Relaxed point defects in Nb2C (P-31m)

Each is one defect in a periodic cell, named by the atoms that it adds and removes. Nearby atoms may have rearranged, and its site needn't be the most stable one. Unless it was free, the lattice is the bulk crystal's, which may come from another functional.

Te in place of one Nb atom (C18Nb35Te), relaxed in r2SCAN:
54
Lattice="0 9.4071 0 8.1468 -4.7036 0 0 0 -9.8971" pbc="T T T"
C 5.409 0.002 -9.859
C 2.715 4.706 -9.883
Te 1.655 0.003 -8.806
Nb 7.242 -3.099 -8.695
Nb 7.28 0.003 -8.659
Nb 1.831 3.11 -8.67
Nb 7.242 3.103 -8.695
Nb 4.571 4.706 -8.66
Nb 1.831 6.304 -8.671
Nb 4.542 -1.59 -8.596
Nb 4.542 1.595 -8.596
C 5.476 -3.14 -7.42
C 0.033 3.135 -7.425
C 5.476 3.145 -7.421
C 0.034 6.277 -7.426
C 2.821 1.675 -7.319
C 2.821 7.738 -7.319
Nb 6.395 -1.592 -6.162
Nb 3.651 0.003 -6.162
Nb 0.987 1.584 -6.198
Nb 6.395 1.597 -6.162
Nb 0.906 4.706 -6.194
Nb 6.385 4.706 -6.203
Nb 0.987 7.828 -6.198
Nb 3.718 3.156 -6.122
Nb 3.718 6.256 -6.122
C 0.026 0.003 -4.962
C 5.452 0.003 -4.942
C 2.709 4.706 -4.921
Nb 7.224 -3.111 -3.731
Nb 4.501 -1.576 -3.703
Nb 1.828 0.003 -3.714
Nb 7.266 0.003 -3.71
Nb 4.501 1.581 -3.703
Nb 1.791 3.12 -3.717
Nb 7.224 3.116 -3.731
Nb 4.547 4.706 -3.718
Nb 1.791 6.293 -3.717
C 5.408 -3.106 -2.493
C 8.131 -1.56 -2.474
C 2.7 1.566 -2.472
C 8.131 1.565 -2.475
C 5.409 3.111 -2.493
C 2.7 7.846 -2.472
Nb 0.879 1.606 -1.266
Nb 6.224 4.706 -1.294
Nb 0.879 7.806 -1.266
Nb 6.318 -1.564 -1.225
Nb 3.536 0.002 -1.181
Nb 6.318 1.569 -1.225
Nb 3.616 3.12 -1.227
Nb 0.871 4.706 -1.221
Nb 3.616 6.292 -1.228
C 7.956 4.706 -0.155

Te in place of one C atom (C17Nb36Te), relaxed in r2SCAN:
54
Lattice="0 9.4071 0 8.1468 -4.7036 0 0 0 -9.8971" pbc="T T T"
Nb 6.99 -3.273 -8.899
Nb 7.248 0.287 -8.899
Nb 2.056 2.987 -8.899
Nb 4.496 -1.572 -8.662
Nb 1.829 -0.024 -8.662
Nb 1.822 6.299 -8.662
Nb 4.553 1.575 -8.647
Nb 7.222 3.156 -8.647
Nb 4.519 4.676 -8.647
C 2.716 -1.568 -7.43
C 2.772 1.536 -7.423
Te 0 3.136 -7.423
C 5.431 3.136 -7.415
C 5.375 6.239 -7.423
C 0 6.336 -7.423
Nb 3.628 -0.027 -6.198
Nb 6.325 1.596 -6.184
Nb 3.651 3.132 -6.184
Nb 6.318 4.68 -6.184
Nb 3.593 6.279 -6.198
Nb 0.925 7.859 -6.198
Nb 6.091 -1.717 -5.947
Nb 1.157 1.43 -5.947
Nb 0.899 4.991 -5.947
C 5.406 0.028 -4.9
C 2.752 4.711 -4.9
C 8.135 4.668 -4.9
Nb 4.472 1.596 -3.755
Nb 7.244 3.074 -3.755
Nb 4.578 4.736 -3.755
Nb 7.234 -3.124 -3.706
Nb 4.486 -1.566 -3.658
Nb 1.829 -0.035 -3.658
Nb 7.256 0.001 -3.706
Nb 1.804 3.123 -3.706
Nb 1.832 6.305 -3.658
C 5.447 -3.126 -2.474
C 2.699 1.577 -2.474
C 0 3.136 -2.474
C 5.431 3.136 -2.547
C 0 6.253 -2.474
C 2.716 -1.568 -2.402
Nb 6.315 1.602 -1.291
Nb 3.661 3.137 -1.291
Nb 6.318 4.668 -1.291
Nb 6.343 -1.581 -1.243
Nb 3.569 0.033 -1.194
Nb 0.913 1.58 -1.243
Nb 0.891 4.705 -1.243
Nb 3.675 6.3 -1.194
Nb 0.903 7.778 -1.194
C 5.394 0.008 -0.048
C 2.741 4.731 -0.048
C 0.012 9.371 -0.048
